Relaxed structures from a DFT study of a Ga dangling bond (backed by three N) near the interface of Si3N4 on the polar faces of Al0.25Ga0.75N

They can include metastable forms and reference structures, such as a clean host or a free molecule. Learned potentials proposed many of the starting structures, and made any amorphous part.

A reaction's end (Al20FGa55H21N146Si50, net moment 1 μB), relaxed in r2SCAN:
293
Lattice="11.4786 0 0 -0.4415 11.4701 0 -0.3003 -0.2072 23.7841" pbc="T T T"
H 7.285 10.304 0.011
N 10.2 1.201 0.47
N 0.043 6.632 0.54
N 9.173 4.408 0.679
N 6.993 1.978 0.765
N 3.835 2.715 0.836
N 0.751 3.522 0.839
N 6.092 5.024 0.768
N 2.134 8.894 0.822
N 10.568 9.678 0.805
N 4.306 11.081 0.775
N 1.642 0.414 0.926
N 3.109 5.801 0.926
N 8.306 7.367 0.913
N 5.248 8.038 0.896
N 7.473 10.42 0.996
Ga 8.739 2.498 1.244
Al 0.413 1.675 1.347
Ga 10.142 7.856 1.325
Al 9.255 10.963 1.303
Ga 6.543 0.276 1.415
Ga 3.363 0.892 1.434
Ga 5.694 3.184 1.396
Ga 10.951 4.87 1.398
Ga 7.836 5.57 1.445
Al 4.767 6.267 1.446
Ga 1.801 7.045 1.361
Al 0.849 10.184 1.395
Ga 2.585 4.099 1.456
Ga 6.989 8.629 1.532
Ga 3.909 9.326 1.484
N 8.797 2.506 3.242
N 9.238 10.929 3.215
N 0.37 1.746 3.256
N 5.674 3.311 3.349
N 10.972 4.834 3.302
N 10.111 7.83 3.278
N 0.876 10.066 3.303
N 6.539 0.199 3.357
N 3.505 0.945 3.374
N 2.588 4.049 3.397
N 7.832 5.536 3.361
N 4.835 6.32 3.363
N 1.751 7.101 3.351
N 6.956 8.605 3.435
N 3.913 9.311 3.406
Ga 1.698 0.436 3.904
Ga 10.109 1.233 3.927
Ga 7.007 2.002 3.931
Ga 9.21 4.276 3.944
Al 3.056 5.82 3.921
Ga 10.559 9.638 3.91
Ga 3.916 2.744 3.982
Ga 0.817 3.508 3.956
Al 6.096 5.045 3.971
Ga -0.017 6.597 3.972
Ga 8.337 7.332 3.963
Al 5.23 8.069 4.008
Al 2.155 8.843 3.977
Ga 7.465 10.424 3.956
Ga 4.359 11.133 4.027
N 3.021 5.829 5.84
N 1.717 0.449 5.868
N 10.113 1.215 5.873
N 7.002 1.94 5.896
N 3.916 2.734 5.921
N 0.795 3.529 5.906
N 9.266 4.284 5.887
N 6.12 5.024 5.854
N -0.005 6.534 5.913
N 8.339 7.339 5.891
N 5.213 8.115 5.886
N 2.193 8.829 5.871
N 10.553 9.629 5.854
N 7.438 10.44 5.901
N 4.393 11.113 5.977
Al 6.573 0.194 6.536
Ga 0.403 1.72 6.537
Ga 8.777 2.483 6.504
Ga 5.687 3.241 6.537
Ga 2.592 4.036 6.511
Al 10.997 4.783 6.504
Ga 7.887 5.538 6.493
Ga 4.794 6.307 6.517
Al 1.741 7.078 6.479
Ga 10.126 7.837 6.484
Ga 6.998 8.634 6.506
Al 3.915 9.349 6.519
Ga 0.862 10.124 6.502
Ga 9.227 10.899 6.516
Ga 3.478 0.946 6.553
N 6.58 0.191 8.441
N 8.774 2.481 8.44
N 11.005 4.763 8.395
N 7.843 5.524 8.427
N 1.749 7.074 8.367
N 10.117 7.839 8.402
N 3.951 9.311 8.407
N 0.894 10.164 8.448
N 3.458 0.978 8.515
N 0.446 1.681 8.503
N 5.652 3.261 8.496
N 2.642 3.991 8.469
N 4.853 6.303 8.475
N 6.976 8.619 8.451
N 9.246 10.889 8.453
Ga 9.217 4.282 9.031
Ga -0.018 6.571 9.007
Ga 8.334 7.333 8.999
Al 5.253 8.08 9.032
Al 1.745 0.415 9.113
Ga 10.106 1.208 9.083
Ga 7.007 1.975 9.104
Al 3.918 2.733 9.1
Ga 0.866 3.509 9.091
Al 6.125 5.012 9.051
Ga 3.045 5.799 9.085
Ga 2.178 8.839 9.101
Ga 10.602 9.617 9.06
Ga 7.487 10.397 9.124
Ga 4.354 11.113 9.068
N 6.14 4.986 10.947
N 0.014 6.586 10.931
N 8.352 7.348 10.908
N 5.245 8.083 10.92
N 1.692 0.412 11.028
N 10.106 1.294 11.013
N 3.914 2.746 11.01
N 9.208 4.281 10.96
N 2.991 5.827 11.035
N 10.642 9.585 10.96
N 4.332 11.026 11.01
N 7.062 1.969 11.078
N 0.849 3.492 11.081
N 2.205 8.792 11.074
N 7.55 10.418 11.103
Al 0.391 1.7 11.489
Ga 10.983 4.834 11.515
Ga 4.808 6.271 11.549
Ga 10.121 7.85 11.544
Ga 6.54 0.15 11.64
Al 8.815 2.538 11.606
Ga 5.684 3.213 11.626
Ga 7.875 5.6 11.577
Ga 7.029 8.607 11.563
Al 3.948 9.257 11.596
Ga 3.488 0.92 11.706
Al 1.687 7.057 11.664
Ga 2.615 4.045 11.771
Ga 0.88 10.085 11.805
Ga 9.405 10.949 11.763
H 10.518 10.943 12.939
F 0.391 1.685 13.192
N 8.915 2.957 13.422
N 6.026 0.087 13.464
N 10.791 5.205 13.451
N 8.074 5.79 13.498
N 4.987 6.13 13.458
N 1.4 7.146 13.546
N 9.996 7.829 13.462
N 6.973 8.29 13.454
N 4.052 8.708 13.563
N 5.534 3.191 13.719
N 2.916 4.283 13.67
N 1.542 9.817 13.828
H 6.505 3.44 13.949
H -0.013 4.564 13.883
Si 9.137 4.582 13.94
H 4.251 9.648 13.947
N 8.867 0.121 13.987
Si 8.399 7.44 13.994
Si 5.485 7.635 14.042
Si -0.218 6.857 14.101
Si 4.524 4.683 14.205
H 0.338 2.809 14.303
Si 2.379 8.348 14.312
H 9.206 11.026 14.323
H 1.476 1.29 14.461
Si 5.555 1.422 14.482
Si 8.744 1.77 14.641
Si 6.862 11.267 14.576
N 0.524 3.432 15.087
Si 2.149 3.941 15.145
Si 0.831 10.545 15.114
N 7.141 1.492 15.24
N 1.517 0.807 15.357
N 9.18 4.369 15.618
N 10.644 10.66 15.608
N 3.33 2.727 15.719
N 8.463 7.902 15.71
N 4.619 0.458 15.817
N 10.026 1.893 15.843
N 5.675 7.666 15.762
N 6.519 10.194 15.821
N 4.669 4.84 15.946
N -0.392 6.825 15.869
N 2.785 8.081 16.023
Si 10.578 3.508 16.078
Si 11.23 0.808 16.213
Si 3.054 1.168 16.213
H 9.007 5.173 16.205
N 1.936 5.29 16.267
Si 7.02 8.612 16.295
Si 4.511 3.358 16.849
Si 9.797 7.619 16.753
Si 4.358 7.941 16.759
N 1.309 10.126 16.773
Si 5.236 10.868 16.824
H 6.38 2.079 16.927
Si 0.48 5.786 17.018
Si 3.427 5.414 17.069
Si -0.344 10.227 17.22
N 4.23 9.576 17.429
N 11.049 4.251 17.509
Si 2.502 9.187 17.463
N 5.66 2.378 17.598
H 6.798 6.065 17.696
N 2.533 1.368 17.811
N 10.323 8.933 17.827
N -0.166 0.347 17.907
N 9.384 6.472 17.95
N 4.046 6.716 17.963
N 7.08 8.783 18.015
N 6.841 0.139 18.053
N 3.461 4.018 18.059
H 2.064 0.612 18.282
H 8.729 2.165 18.536
N 0.592 6.767 18.457
Si 7.915 6.015 18.652
Si 7.359 10.375 18.747
Si 2.64 2.758 18.811
Si 10.044 3.913 18.942
Si 5.903 1.297 19.022
N 9.623 2.229 19.017
N 8.339 4.451 19.203
Si 10.552 6.536 19.236
N 2.079 8.871 19.193
Si 10.331 0.709 19.331
N 8.964 10.687 19.38
Si 10.096 9.311 19.527
Si 6.489 8.141 19.579
Si 4.261 6.296 19.687
N 4.958 -0.044 19.811
N 1.267 3.046 19.836
Si 1.59 7.285 19.806
N 3.784 2.322 19.989
N 5.408 4.919 20.02
N 10.911 5.008 19.959
N 2.552 5.878 20.138
N 7.484 6.877 20.11
N 4.881 7.94 20.134
N 6.382 2.497 20.236
N 9.885 7.786 20.191
N 6.625 9.769 20.18
Si 7.094 4.067 20.301
N 2.125 0.333 20.371
Si 1.107 4.675 20.484
N -0.042 9.905 20.478
Si 1.704 10.077 20.452
Si 4.876 3.388 20.615
Si 3.759 0.759 20.659
Si 4.769 9.752 20.662
Si 1.114 1.611 20.924
N 10.976 0.945 21.021
H -0.399 10.716 20.998
Si 8.678 7.385 21.337
N 0.696 7.383 21.427
H 0.154 8.247 21.391
N 3.125 9.89 21.535
Si 7.247 10.112 21.778
N 8.354 0.301 22.018
N 7.34 4.335 22.037
N 0.767 4.842 22.195
N 9.534 6.043 22.227
N 8.193 8.765 22.181
N 4.063 0.953 22.334
N 4.498 3.66 22.272
N 5.518 10.163 22.261
H 7.552 0.843 22.364
Si 9.794 1.269 22.396
N 1.663 2.31 22.401
N 10.103 3.048 22.38
H 5.466 6.148 22.399
Si -0.173 6.253 22.511
Si 8.95 4.415 22.694
Si 5.758 4.758 22.804
Si 4.04 10.839 22.816
Si 3.418 2.424 22.904
Si 0.365 3.361 22.905
H 1.913 8.665 23.585
H 10.214 9.446 23.565
H 7.946 7.309 23.686
H 4.976 7.884 23.659

A reaction's end (Al20FGa55H21N146Si50, net moment 1 μB), relaxed in r2SCAN:
293
Lattice="11.4786 0 0 -0.4415 11.4701 0 -0.3003 -0.2072 23.7841" pbc="T T T"
H 7.278 10.332 0.015
N 10.2 1.207 0.474
N 0.045 6.637 0.537
N 9.177 4.413 0.678
N 6.994 1.988 0.78
N 3.835 2.722 0.832
N 0.752 3.529 0.837
N 6.093 5.034 0.762
N 2.13 8.906 0.832
N 10.567 9.688 0.812
N 4.308 11.087 0.775
N 1.64 0.425 0.943
N 3.106 5.812 0.94
N 8.307 7.378 0.913
N 5.247 8.05 0.901
N 7.472 10.431 1.001
Ga 8.746 2.505 1.237
Ga 10.144 7.865 1.322
Al 9.254 10.976 1.306
Ga 6.539 0.285 1.418
Ga 3.364 0.901 1.433
Al 0.409 1.686 1.35
Ga 5.692 3.196 1.391
Ga 2.582 4.104 1.45
Ga 10.954 4.88 1.394
Ga 7.838 5.579 1.438
Al 4.768 6.277 1.441
Ga 1.795 7.056 1.364
Al 0.844 10.195 1.405
Ga 6.991 8.64 1.532
Ga 3.906 9.338 1.488
N 8.796 2.523 3.246
N 9.234 10.946 3.224
N 0.364 1.764 3.267
N 10.97 4.854 3.306
N 10.108 7.851 3.283
N 0.867 10.085 3.317
N 6.533 0.215 3.367
N 3.497 0.963 3.381
N 5.668 3.33 3.351
N 2.582 4.065 3.4
N 7.831 5.555 3.361
N 4.831 6.338 3.364
N 1.742 7.122 3.362
N 6.954 8.622 3.441
N 3.904 9.329 3.414
Ga 1.69 0.454 3.912
Ga 10.103 1.25 3.934
Ga 7.004 2.022 3.923
Ga 9.207 4.295 3.944
Al 3.049 5.84 3.915
Ga 10.553 9.657 3.92
Ga 3.909 2.763 3.981
Ga 0.811 3.527 3.958
Al 6.093 5.066 3.966
Ga -0.025 6.618 3.981
Ga 8.337 7.351 3.966
Al 5.224 8.087 4.005
Al 2.144 8.864 3.987
Ga 7.462 10.442 3.959
Ga 4.351 11.152 4.028
N 3.008 5.857 5.842
N 1.703 0.471 5.889
N 10.105 1.238 5.887
N 6.998 1.968 5.896
N 3.905 2.761 5.926
N 0.784 3.555 5.915
N 9.26 4.309 5.894
N 6.114 5.054 5.851
N -0.02 6.568 5.932
N 8.342 7.369 5.902
N 5.201 8.14 5.886
N 2.173 8.862 5.888
N 10.544 9.66 5.871
N 7.433 10.464 5.911
N 4.379 11.139 5.984
Al 6.562 0.223 6.523
Ga 0.391 1.749 6.548
Ga 8.771 2.509 6.509
Ga 5.682 3.27 6.525
Ga 2.58 4.066 6.51
Al 10.989 4.814 6.512
Ga 7.882 5.567 6.49
Ga 4.784 6.331 6.512
Al 1.73 7.107 6.486
Ga 10.12 7.88 6.518
Ga 6.986 8.654 6.498
Al 3.901 9.372 6.516
Ga 0.84 10.152 6.537
Ga 9.22 10.926 6.533
Ga 3.463 0.975 6.555
N 6.558 0.225 8.428
N 10.998 4.805 8.407
N 7.837 5.562 8.425
N 1.736 7.112 8.378
N 6.956 8.638 8.443
N 3.93 9.335 8.406
N 3.437 1.015 8.531
N 0.426 1.717 8.526
N 8.769 2.51 8.453
N 5.648 3.297 8.483
N 2.625 4.026 8.472
N 4.839 6.328 8.472
N 10.113 7.913 8.455
N 0.856 10.201 8.508
N 9.227 10.927 8.483
Ga 9.209 4.322 9.027
Al 6.12 5.046 9.047
Ga -0.03 6.615 9.021
Ga 8.324 7.368 9.01
Al 5.234 8.102 9.029
Ga 4.337 11.133 9.036
Al 1.719 0.46 9.139
Ga 10.095 1.243 9.109
Ga 6.993 2.008 9.093
Al 3.917 2.786 9.082
Ga 0.854 3.543 9.108
Ga 3.032 5.834 9.088
Ga 2.16 8.873 9.121
Ga 7.451 10.416 9.087
Ga 10.568 9.691 9.171
N 6.138 5.016 10.938
N -0.005 6.652 10.943
N 8.348 7.388 10.917
N 5.219 8.108 10.915
N 3.924 2.79 10.993
N 9.205 4.321 10.95
N 2.977 5.86 11.036
N 7.468 10.422 11.046
N 4.29 11.057 10.987
N 1.703 0.478 11.082
N 10.095 1.312 11.062
N 7.054 1.99 11.063
N 0.837 3.53 11.111
N 2.18 8.835 11.09
N 10.568 9.738 11.162
Ga 3.505 0.981 11.495
Ga 10.972 4.886 11.526
Ga 6.505 0.168 11.597
Al 0.378 1.753 11.585
Al 8.801 2.588 11.586
Ga 7.869 5.632 11.583
Ga 4.797 6.29 11.559
Ga 10.104 7.903 11.593
Ga 6.997 8.611 11.568
Al 3.933 9.278 11.62
Ga 5.699 3.253 11.651
Al 1.677 7.092 11.678
Ga 2.613 4.084 11.79
Ga 9.183 11.025 11.791
Ga 0.91 10.133 11.909
H 0.025 0.214 13.089
H 0.21 1.103 13.219
N 6.082 -0.042 13.405
F 3.885 1.233 13.415
N 8.954 2.949 13.391
N 6.982 8.284 13.449
N 10.798 5.212 13.451
N 8.082 5.78 13.495
N 5.007 6.12 13.454
N 1.398 7.162 13.549
N 9.997 7.829 13.489
N 4.062 8.698 13.562
N 5.579 3.169 13.707
N 2.951 4.284 13.659
N 8.99 0.011 13.826
N 1.591 9.836 13.838
H -0.011 4.547 13.872
Si 9.151 4.573 13.934
H 6.542 3.395 13.971
Si 8.4 7.426 14.007
Si 5.492 7.625 14.047
H 4.269 9.633 13.954
Si -0.21 6.853 14.117
Si 4.562 4.66 14.206
H 0.446 2.662 14.291
Si 2.391 8.348 14.328
Si 5.451 1.3 14.361
H 9.282 10.98 14.375
Si 6.921 11.207 14.497
Si 8.783 1.733 14.581
N 0.544 3.395 14.998
N 7.188 1.4 15.112
Si 2.174 3.897 15.122
Si 0.877 10.605 15.117
N 1.488 0.816 15.374
N 9.198 4.329 15.602
N 10.653 10.634 15.56
N 3.355 2.731 15.718
N 8.466 7.87 15.714
N 4.623 0.434 15.782
N 10.071 1.838 15.77
N 5.689 7.656 15.759
N 6.572 10.183 15.795
N 4.703 4.83 15.941
N -0.384 6.799 15.869
Si 10.605 3.456 16.026
N 2.806 8.047 16.016
Si -0.135 0.8 16.153
Si 2.997 1.168 16.151
H 9.042 5.122 16.209
N 1.946 5.252 16.247
Si 7.032 8.599 16.296
Si 4.532 3.337 16.836
Si 9.804 7.593 16.753
Si 4.372 7.927 16.757
N 1.288 10.038 16.762
Si 5.25 10.866 16.782
H 6.388 2.035 16.892
Si 0.497 5.752 17.005
Si 3.442 5.391 17.053
Si -0.362 10.198 17.174
N 4.246 9.567 17.406
N 11.069 4.207 17.467
Si 2.51 9.169 17.458
N 5.689 2.354 17.573
H 6.807 6.048 17.692
N 2.57 1.354 17.798
N 10.305 8.913 17.81
N -0.156 0.317 17.877
N 9.396 6.437 17.941
N 6.853 0.12 18.035
N 4.055 6.696 17.955
N 7.086 8.766 18.011
N 3.492 4.004 18.057
H 2.016 0.62 18.212
N 0.605 6.743 18.444
H 8.738 2.138 18.51
Si 7.925 5.994 18.647
Si 7.368 10.359 18.738
Si 2.661 2.737 18.794
Si 10.057 3.885 18.909
Si 5.92 1.278 19.003
N 9.634 2.205 18.989
N 8.35 4.429 19.194
Si 10.564 6.512 19.225
N 2.101 8.849 19.195
Si 10.351 0.684 19.289
N 8.972 10.668 19.374
Si 10.107 9.295 19.509
Si 6.497 8.125 19.573
Si 4.271 6.278 19.676
N 4.975 -0.057 19.811
N 1.284 3.029 19.824
Si 1.603 7.267 19.796
N 10.923 4.978 19.934
N 3.792 2.312 19.991
N 5.423 4.907 20.021
N 2.561 5.859 20.132
N 7.496 6.862 20.103
N 4.89 7.924 20.128
N 6.391 2.481 20.226
N 9.899 7.768 20.178
N 6.634 9.754 20.176
Si 7.106 4.047 20.291
N 2.137 0.319 20.371
Si 1.714 10.063 20.442
Si 1.119 4.655 20.469
N -0.032 9.888 20.466
Si 4.888 3.374 20.609
Si 3.77 0.748 20.651
Si 4.779 9.74 20.657
Si 1.123 1.599 20.911
N 10.983 0.936 21.005
H -0.39 10.703 20.98
Si 8.691 7.373 21.325
N 0.705 7.371 21.419
H 0.165 8.236 21.378
N 3.136 9.878 21.535
Si 7.259 10.095 21.772
N 8.365 0.285 22.018
N 7.348 4.322 22.032
N 0.772 4.832 22.184
N 9.545 6.032 22.22
N 8.205 8.748 22.178
N 4.07 0.946 22.331
N 4.508 3.652 22.268
N 5.53 10.151 22.264
H 7.561 0.83 22.352
Si 9.805 1.26 22.375
N 1.665 2.3 22.397
N 10.107 3.04 22.379
H 5.474 6.148 22.391
Si -0.163 6.246 22.499
Si 8.957 4.408 22.686
Si 5.765 4.756 22.791
Si 4.049 10.832 22.809
Si 3.422 2.418 22.894
Si 0.369 3.354 22.897
H 1.907 8.68 23.594
H 10.215 9.458 23.572
H 7.95 7.331 23.685
H 4.976 7.904 23.664

A reaction's end (Al20FGa55H21N146Si50, net moment 1 μB), relaxed in r2SCAN under constraints:
293
Lattice="11.4786 0 0 -0.4415 11.4701 0 -0.3003 -0.2072 23.7841" pbc="T T T"
H 7.227 10.342 0.01
N 10.192 1.203 0.469
N 0.037 6.632 0.536
N 9.171 4.408 0.676
N 6.982 1.988 0.769
N 3.826 2.719 0.832
N 0.745 3.523 0.835
N 6.086 5.033 0.761
N 2.119 8.905 0.822
N 10.555 9.685 0.8
N 4.301 11.085 0.779
N 1.629 0.423 0.933
N 3.096 5.811 0.926
N 8.295 7.375 0.904
N 5.234 8.047 0.89
N 7.456 10.431 0.99
Ga 8.732 2.504 1.231
Al 0.398 1.683 1.346
Ga 10.132 7.862 1.313
Al 9.238 10.972 1.291
Ga 6.529 0.29 1.419
Ga 3.352 0.899 1.429
Ga 5.682 3.196 1.388
Ga 2.574 4.106 1.443
Ga 10.946 4.876 1.391
Ga 7.83 5.577 1.433
Al 4.757 6.276 1.433
Ga 1.788 7.055 1.358
Al 0.831 10.193 1.393
Ga 6.976 8.639 1.52
Ga 3.894 9.334 1.482
N 8.776 2.531 3.235
N 9.214 10.948 3.207
N 0.348 1.768 3.257
N 5.652 3.335 3.344
N 10.954 4.858 3.298
N 10.091 7.852 3.271
N 0.85 10.087 3.304
N 6.515 0.222 3.36
N 3.48 0.968 3.373
N 2.567 4.072 3.39
N 7.814 5.558 3.353
N 4.814 6.341 3.355
N 1.728 7.124 3.351
N 6.934 8.624 3.427
N 3.886 9.331 3.405
Ga 1.672 0.457 3.899
Ga 10.082 1.256 3.913
Ga 6.987 2.029 3.917
Ga 0.795 3.535 3.947
Ga 9.191 4.3 3.937
Al 3.033 5.844 3.911
Ga 10.533 9.66 3.903
Ga 7.441 10.444 3.943
Ga 3.892 2.77 3.972
Al 6.076 5.071 3.959
Ga -0.041 6.622 3.97
Ga 8.318 7.354 3.953
Al 5.205 8.089 3.997
Al 2.126 8.867 3.976
Ga 4.332 11.155 4.016
N 6.092 5.063 5.845
N 2.986 5.867 5.836
N 1.678 0.483 5.871
N 10.075 1.253 5.858
N 6.974 1.978 5.886
N 3.882 2.776 5.915
N 0.763 3.573 5.898
N 9.24 4.321 5.886
N -0.039 6.577 5.917
N 8.316 7.375 5.886
N 5.177 8.145 5.876
N 2.151 8.869 5.875
N 10.515 9.668 5.851
N 7.4 10.47 5.891
N 4.355 11.146 5.968
Al 6.535 0.233 6.507
Ga 3.443 0.988 6.532
Ga 0.36 1.768 6.514
Ga 8.746 2.522 6.497
Ga 5.659 3.281 6.518
Ga 2.555 4.079 6.506
Al 10.969 4.827 6.506
Ga 7.859 5.576 6.483
Ga 4.76 6.338 6.509
Al 1.707 7.117 6.479
Ga 10.095 7.882 6.495
Ga 6.963 8.659 6.484
Al 3.878 9.38 6.503
Ga 0.814 10.161 6.512
Ga 9.187 10.942 6.498
N 6.524 0.241 8.41
N 8.737 2.532 8.439
N 10.977 4.824 8.402
N 7.811 5.573 8.418
N 1.711 7.129 8.371
N 10.081 7.91 8.425
N 6.929 8.644 8.428
N 3.905 9.348 8.394
N 9.175 10.956 8.435
N 3.415 1.035 8.502
N 0.382 1.748 8.472
N 5.622 3.311 8.476
N 2.597 4.046 8.47
N 4.811 6.337 8.47
N 0.816 10.218 8.476
Ga 9.188 4.338 9.02
Al 6.096 5.057 9.043
Ga -0.052 6.635 9.019
Ga 8.298 7.376 9.001
Al 5.209 8.111 9.019
Ga 4.306 11.148 9.013
Al 1.675 0.499 9.068
Ga 10.068 1.261 9.079
Ga 6.967 2.021 9.082
Al 3.889 2.806 9.067
Ga 0.824 3.552 9.11
Ga 3.002 5.854 9.097
Ga 2.128 8.897 9.104
Ga 10.502 9.704 9.095
Ga 7.411 10.428 9.058
N 9.192 4.339 10.945
N 6.119 5.021 10.935
N -0.019 6.687 10.948
N 8.322 7.388 10.911
N 5.199 8.111 10.908
N 1.655 0.563 10.961
N 10.058 1.323 11.027
N 3.899 2.811 10.985
N 10.428 9.753 11.045
N 7.398 10.429 11.015
N 4.251 11.072 10.975
N 7.029 1.997 11.058
N 0.807 3.549 11.104
N 2.946 5.892 11.055
N 2.146 8.883 11.074
Ga 3.446 0.997 11.414
Ga 10.963 4.912 11.521
Ga 6.458 0.179 11.585
Al 0.337 1.765 11.62
Al 8.783 2.602 11.57
Ga 5.675 3.257 11.642
Ga 7.854 5.636 11.584
Ga 4.777 6.293 11.561
Ga 10.077 7.932 11.576
Ga 6.976 8.614 11.559
Al 3.906 9.282 11.59
Al 1.656 7.16 11.688
Ga 9.105 11.045 11.71
Ga 2.58 4.102 11.79
Ga 0.754 10.233 11.77
H 0.292 1.594 13.199
N 6.075 -0.079 13.403
F 3.884 1.195 13.432
N 8.963 2.954 13.377
N 7.009 8.273 13.447
N 10.829 5.228 13.46
N 8.109 5.783 13.496
N 5.035 6.081 13.455
N 10.017 7.844 13.482
N 1.409 7.272 13.59
N 4.138 8.629 13.574
N 5.573 3.142 13.708
N 2.943 4.284 13.669
N 9.01 -0.005 13.781
H 0.017 4.557 13.873
Si 9.174 4.571 13.932
H 4.408 9.555 13.948
H 6.54 3.372 13.959
Si 8.429 7.427 14.004
H 2.724 10.593 14.012
Si -0.195 6.878 14.132
Si 5.55 7.57 14.055
N 1.991 9.899 14.149
Si 4.562 4.634 14.211
H 0.449 2.653 14.283
H 9.314 10.958 14.296
Si 5.461 1.282 14.353
Si 2.541 8.267 14.426
Si 8.808 1.72 14.549
Si 6.939 11.187 14.477
N 0.556 3.373 15.013
N 7.211 1.379 15.078
Si 2.176 3.884 15.137
Si 0.949 10.588 15.257
N 1.53 0.79 15.427
N 9.216 4.312 15.598
N 10.719 10.582 15.567
N 3.375 2.73 15.729
N 8.493 7.868 15.714
N 4.644 0.423 15.794
N 10.083 1.809 15.756
N 5.731 7.628 15.772
N 6.595 10.173 15.791
N 4.712 4.829 15.947
N -0.369 6.798 15.884
Si 10.619 3.432 16.028
Si -0.12 0.776 16.142
N 2.863 7.944 16.102
Si 3.034 1.175 16.185
H 9.06 5.101 16.211
N 1.954 5.232 16.27
Si 7.062 8.592 16.299
Si 4.551 3.339 16.848
Si 9.815 7.58 16.765
Si 4.44 7.889 16.809
Si 5.277 10.852 16.787
H 6.402 2.027 16.897
N 1.301 9.986 16.873
Si 0.503 5.736 17.019
Si 3.455 5.39 17.068
Si -0.359 10.177 17.219
N 4.277 9.544 17.415
N 11.069 4.19 17.473
Si 2.551 9.115 17.517
N 5.705 2.346 17.579
H 6.822 6.031 17.694
N 2.598 1.346 17.823
N 10.289 8.899 17.831
N -0.166 0.307 17.872
N 9.408 6.42 17.95
N 6.869 0.109 18.04
N 4.116 6.66 17.998
N 7.097 8.755 18.017
N 3.51 3.997 18.07
H 2.049 0.606 18.232
H 8.748 2.126 18.499
N 0.618 6.731 18.461
Si 7.935 5.978 18.653
Si 7.379 10.347 18.748
Si 2.677 2.734 18.809
Si 10.063 3.871 18.914
Si 5.931 1.264 19.011
N 9.635 2.192 18.994
N 8.358 4.415 19.202
Si 10.575 6.497 19.236
N 2.143 8.809 19.242
Si 10.353 0.674 19.295
N 8.98 10.655 19.39
Si 10.107 9.278 19.531
Si 6.508 8.112 19.585
Si 4.293 6.253 19.711
N 4.983 -0.072 19.817
N 1.293 3.014 19.828
Si 1.617 7.239 19.826
N 10.931 4.961 19.94
N 3.803 2.301 20.005
N 5.441 4.885 20.043
N 7.506 6.848 20.107
N 6.404 2.461 20.236
N 2.575 5.833 20.151
N 9.91 7.749 20.194
N 4.906 7.909 20.157
N 6.641 9.742 20.183
Si 7.115 4.031 20.3
N 2.146 0.299 20.38
Si 1.126 4.636 20.479
N -0.019 9.873 20.468
Si 1.73 10.043 20.461
Si 4.903 3.353 20.626
Si 3.778 0.735 20.657
Si 4.789 9.725 20.674
Si 1.13 1.582 20.914
N 10.99 0.923 21.006
H -0.373 10.698 20.971
Si 8.697 7.356 21.332
N 0.715 7.355 21.435
H 0.177 8.221 21.389
N 3.148 9.868 21.554
Si 7.269 10.085 21.779
N 8.37 0.276 22.015
N 7.35 4.31 22.038
N 0.773 4.819 22.19
N 9.547 6.016 22.222
N 8.212 8.736 22.179
H 7.564 0.819 22.349
N 4.076 0.94 22.336
N 4.511 3.643 22.277
N 5.54 10.147 22.274
Si 9.806 1.252 22.376
N 1.666 2.288 22.399
N 10.106 3.029 22.375
H 5.479 6.142 22.389
Si -0.163 6.231 22.507
Si 8.957 4.396 22.689
Si 5.767 4.751 22.792
Si 4.056 10.829 22.818
Si 3.422 2.411 22.897
Si 0.367 3.341 22.897
H 1.898 8.677 23.585
H 10.2 9.452 23.56
H 7.937 7.33 23.677
H 4.959 7.9 23.653
